Relaxed structures: P4/nmm LaOBr(001) on P63/mmc YCuO2(11-20)

4 cells of LaOBr(001) on 1 of YCuO2(11-20), with [110] along [1-100]; the film is strained by +4.0% and −3.2% in the plane and +0.1% along its normal. The learned potential PET-MAD placed the film on the substrate, for up to three pairs of terminations. DFT then relaxed up to 6 Å on each side of the interface, with the rest of the substrate held and the rest of the film rigid, and the same atoms of each slab alone.

The interface (24 Br, 22 Cu, 24 La, 68 O and 22 Y atoms), relaxed in r2SCAN+rVV10:
160
Lattice="6.0948 0 0 0 11.3472 0 0 0 53.76" pbc="T T F"
O 4.213 1.042 6.602
O 4.219 4.618 6.612
O 1.883 6.714 6.604
O 1.874 10.29 6.615
Cu 4.247 2.83 6.707
Y 6.092 5.678 6.668
Cu 1.859 8.502 6.711
Y 6.092 11.343 6.67
Y 3.046 0 8.17
Y 3.046 5.668 8.17
O 0.992 1.038 8.268
Cu 0.941 2.838 8.309
O 0.99 4.637 8.268
O 5.099 6.71 8.269
Cu 5.145 8.509 8.313
O 5.1 10.308 8.273
O 4.061 1.022 10.016
Cu 4.072 2.836 10.002
O 4.062 4.65 10.019
O 2.033 6.694 10.016
Cu 2.027 8.509 10
O 2.033 10.323 10.018
Y 0 0.001 10.062
Y 6.094 5.674 10.062
Y 3.047 0 11.779
O 1.016 1.024 11.779
Cu 1.016 2.837 11.779
O 1.016 4.649 11.779
Y 3.047 5.674 11.779
O 5.079 6.698 11.779
Cu 5.079 8.51 11.779
O 5.079 10.323 11.779
Y 0 0 13.539
O 4.063 1.024 13.539
Cu 4.063 2.837 13.539
O 4.063 4.649 13.539
Y 0 5.674 13.539
O 2.032 6.698 13.539
Cu 2.032 8.51 13.539
O 2.032 10.323 13.539
Y 3.047 0 15.298
O 1.016 1.024 15.298
Cu 1.016 2.837 15.298
O 1.016 4.649 15.298
Y 3.047 5.674 15.298
O 5.079 6.698 15.298
Cu 5.079 8.51 15.298
O 5.079 10.323 15.298
Y 0 0 17.058
O 4.063 1.024 17.058
Cu 4.063 2.837 17.058
O 4.063 4.649 17.058
Y 0 5.674 17.058
O 2.032 6.698 17.058
Cu 2.032 8.51 17.058
O 2.032 10.323 17.058
Y 3.047 0 18.817
O 1.016 1.024 18.817
Cu 1.016 2.837 18.817
O 1.016 4.649 18.817
Y 3.047 5.674 18.817
O 5.079 6.698 18.817
Cu 5.079 8.51 18.817
O 5.079 10.323 18.817
Y 6.078 0.008 20.54
Y 0.02 5.682 20.533
O 4.039 1.024 20.59
Cu 4.08 2.834 20.601
O 4.092 4.645 20.566
O 2.058 6.701 20.582
Cu 2.021 8.512 20.602
O 2.009 10.325 20.581
O 0.982 1.101 22.294
Cu 0.943 2.898 22.302
O 1.031 4.694 22.343
O 5.114 6.781 22.276
Cu 5.146 8.577 22.292
Y 3.104 5.652 22.414
O 5.065 10.371 22.351
Y 2.998 11.337 22.434
Y 6.048 0.149 23.926
Cu 4.268 2.834 23.905
O 4.384 4.62 23.915
Y 0.054 5.838 23.907
Cu 1.846 8.517 23.913
O 2.037 6.736 24.01
O 1.735 10.3 23.951
O 4.072 1.054 24.058
Br 0.277 0.899 26.836
Br 3.411 9.405 26.823
Br 3.138 3.737 26.88
Br 0.112 6.53 26.851
La 3.269 0.893 28.359
La 0.214 3.729 28.42
La 3.259 6.561 28.376
La 0.212 9.403 28.395
O 1.735 7.98 29.55
O 1.729 2.297 29.585
O 4.788 2.299 29.565
O 1.716 5.158 29.589
O 4.776 5.152 29.585
O 4.795 7.978 29.58
O 1.748 10.823 29.556
O 4.807 10.828 29.571
La 3.256 3.726 30.748
La 3.267 9.405 30.737
La 0.221 0.888 30.773
La 0.21 6.57 30.779
Br 3.263 0.894 32.256
Br 0.216 3.731 32.256
Br 3.263 6.567 32.256
Br 0.216 9.404 32.256
Br 0.218 0.895 34.291
Br 3.265 3.732 34.291
Br 0.218 6.569 34.291
Br 3.265 9.406 34.291
La 3.262 0.895 35.791
La 0.215 3.732 35.791
La 3.262 6.569 35.791
La 0.215 9.406 35.791
O 1.738 2.314 36.978
O 4.783 2.314 36.976
O 1.736 5.151 36.976
O 4.785 5.151 36.978
O 1.738 7.987 36.978
O 4.783 7.988 36.976
O 1.736 10.825 36.976
O 4.785 10.824 36.978
La 0.216 0.897 38.163
La 3.263 3.734 38.163
La 0.216 6.571 38.163
La 3.263 9.408 38.163
Br 3.263 0.894 39.663
Br 0.216 3.731 39.663
Br 3.263 6.567 39.663
Br 0.216 9.404 39.663
Br 0.218 0.895 41.698
Br 3.265 3.732 41.698
Br 0.218 6.569 41.698
Br 3.265 9.406 41.698
La 3.265 0.898 43.193
La 0.217 3.735 43.193
La 3.265 6.572 43.193
La 0.217 9.408 43.193
O 1.743 2.315 44.388
O 4.789 2.315 44.386
O 1.741 5.152 44.386
O 4.791 5.152 44.388
O 1.743 7.989 44.388
O 4.789 7.988 44.386
O 1.741 10.825 44.386
O 4.791 10.826 44.388
La 0.22 0.9 45.572
La 3.267 3.736 45.572
La 0.22 6.573 45.572
La 3.267 9.41 45.572
Br 3.262 0.895 47.169
Br 0.215 3.732 47.169
Br 3.262 6.568 47.169
Br 0.215 9.405 47.169

The slab of P63/mmc YCuO2(11-20) alone (22 Cu, 44 O and 22 Y atoms), relaxed in r2SCAN+rVV10:
88
Lattice="6.0948 0 0 0 11.3472 0 0 0 30.72" pbc="T T F"
O 4.213 1.042 6.664
O 4.219 4.618 6.674
Y 6.092 5.678 6.73
O 1.883 6.714 6.666
O 1.874 10.29 6.677
Y 6.092 11.343 6.733
Cu 4.247 2.83 6.77
Cu 1.859 8.502 6.773
Y 3.046 0 8.233
Y 3.046 5.668 8.233
O 0.992 1.038 8.331
O 0.99 4.637 8.331
O 5.099 6.71 8.332
O 5.1 10.308 8.336
Cu 0.941 2.838 8.371
Cu 5.145 8.509 8.376
Y 0 0.001 10.125
O 4.061 1.022 10.079
Cu 4.072 2.836 10.064
O 4.062 4.65 10.082
Y 6.094 5.674 10.124
O 2.033 6.694 10.079
Cu 2.027 8.509 10.063
O 2.033 10.323 10.081
Y 3.047 0 11.842
O 1.016 1.024 11.842
Cu 1.016 2.837 11.842
O 1.016 4.649 11.842
Y 3.047 5.674 11.842
O 5.079 6.698 11.842
Cu 5.079 8.51 11.842
O 5.079 10.323 11.842
Y 0 0 13.601
O 4.063 1.024 13.601
Cu 4.063 2.837 13.601
O 4.063 4.649 13.601
Y 0 5.674 13.601
O 2.032 6.698 13.601
Cu 2.032 8.51 13.601
O 2.032 10.323 13.601
Y 3.047 0 15.361
O 1.016 1.024 15.361
Cu 1.016 2.837 15.361
O 1.016 4.649 15.361
Y 3.047 5.674 15.361
O 5.079 6.698 15.361
Cu 5.079 8.51 15.361
O 5.079 10.323 15.361
Y 0 0 17.12
O 4.063 1.024 17.12
Cu 4.063 2.837 17.12
O 4.063 4.649 17.12
Y 0 5.674 17.12
O 2.032 6.698 17.12
Cu 2.032 8.51 17.12
O 2.032 10.323 17.12
Y 3.047 0 18.88
O 1.016 1.024 18.88
Cu 1.016 2.837 18.88
O 1.016 4.649 18.88
Y 3.047 5.674 18.88
O 5.079 6.698 18.88
Cu 5.079 8.51 18.88
O 5.079 10.323 18.88
Y 0 -0.001 20.599
O 4.064 1.023 20.642
O 4.065 4.648 20.641
Y 0.001 5.674 20.599
O 2.033 6.697 20.644
O 2.031 10.322 20.642
Cu 4.08 2.836 20.659
Cu 2.019 8.509 20.661
O 0.995 1.039 22.389
Cu 0.925 2.837 22.359
O 0.994 4.636 22.39
O 5.099 6.713 22.387
Cu 5.163 8.511 22.355
O 5.099 10.309 22.388
Y 3.047 0 22.489
Y 3.049 5.667 22.489
Y 0 0 23.987
O 4.217 1.047 24.048
Cu 4.257 2.833 23.979
O 4.226 4.62 24.044
Y 0.001 5.68 23.987
O 1.883 6.721 24.046
Cu 1.845 8.507 23.978
O 1.874 10.294 24.042

The strained slab of P4/nmm LaOBr(001) alone (24 Br, 24 La and 24 O atoms), relaxed in r2SCAN+rVV10:
72
Lattice="6.0948 0 0 0 11.3472 0 0 0 33.6" pbc="T T F"
Br 0.225 0.929 6.618
Br 3.274 3.765 6.618
Br 0.226 6.602 6.618
Br 3.273 9.439 6.618
La 3.274 0.929 8.209
La 0.227 3.766 8.209
La 3.275 6.603 8.209
La 0.226 9.44 8.209
O 1.75 2.347 9.393
O 4.798 2.347 9.393
O 1.75 5.184 9.393
O 4.798 5.184 9.393
O 1.75 8.021 9.393
O 4.798 8.021 9.392
O 1.75 10.857 9.393
O 4.798 10.857 9.393
La 0.227 0.929 10.578
La 3.274 3.766 10.578
La 0.227 6.603 10.578
La 3.273 9.44 10.578
Br 3.274 0.928 12.079
Br 0.227 3.765 12.079
Br 3.274 6.602 12.079
Br 0.227 9.438 12.079
Br 0.229 0.929 14.114
Br 3.276 3.766 14.114
Br 0.229 6.603 14.114
Br 3.276 9.44 14.114
La 3.273 0.93 15.613
La 0.226 3.767 15.613
La 3.273 6.603 15.613
La 0.226 9.44 15.613
O 1.749 2.348 16.8
O 4.794 2.349 16.799
O 1.747 5.185 16.799
O 4.796 5.185 16.8
O 1.749 8.022 16.8
O 4.794 8.022 16.799
O 1.747 10.859 16.799
O 4.796 10.858 16.8
La 0.227 0.932 17.986
La 3.274 3.768 17.986
La 0.227 6.605 17.986
La 3.274 9.442 17.986
Br 3.274 0.928 19.486
Br 0.227 3.765 19.486
Br 3.274 6.602 19.486
Br 0.227 9.438 19.486
Br 0.229 0.929 21.521
Br 3.276 3.766 21.521
Br 0.229 6.603 21.521
Br 3.276 9.44 21.521
La 3.276 0.932 23.016
La 0.228 3.769 23.016
La 3.276 6.606 23.016
La 0.228 9.443 23.016
O 1.754 2.349 24.211
O 4.799 2.349 24.209
O 1.752 5.186 24.209
O 4.802 5.186 24.211
O 1.754 8.023 24.211
O 4.799 8.023 24.209
O 1.752 10.859 24.209
O 4.802 10.86 24.211
La 0.231 0.934 25.395
La 3.278 3.771 25.395
La 0.231 6.607 25.395
La 3.278 9.444 25.395
Br 3.273 0.929 26.992
Br 0.226 3.766 26.992
Br 3.273 6.603 26.992
Br 0.226 9.439 26.992
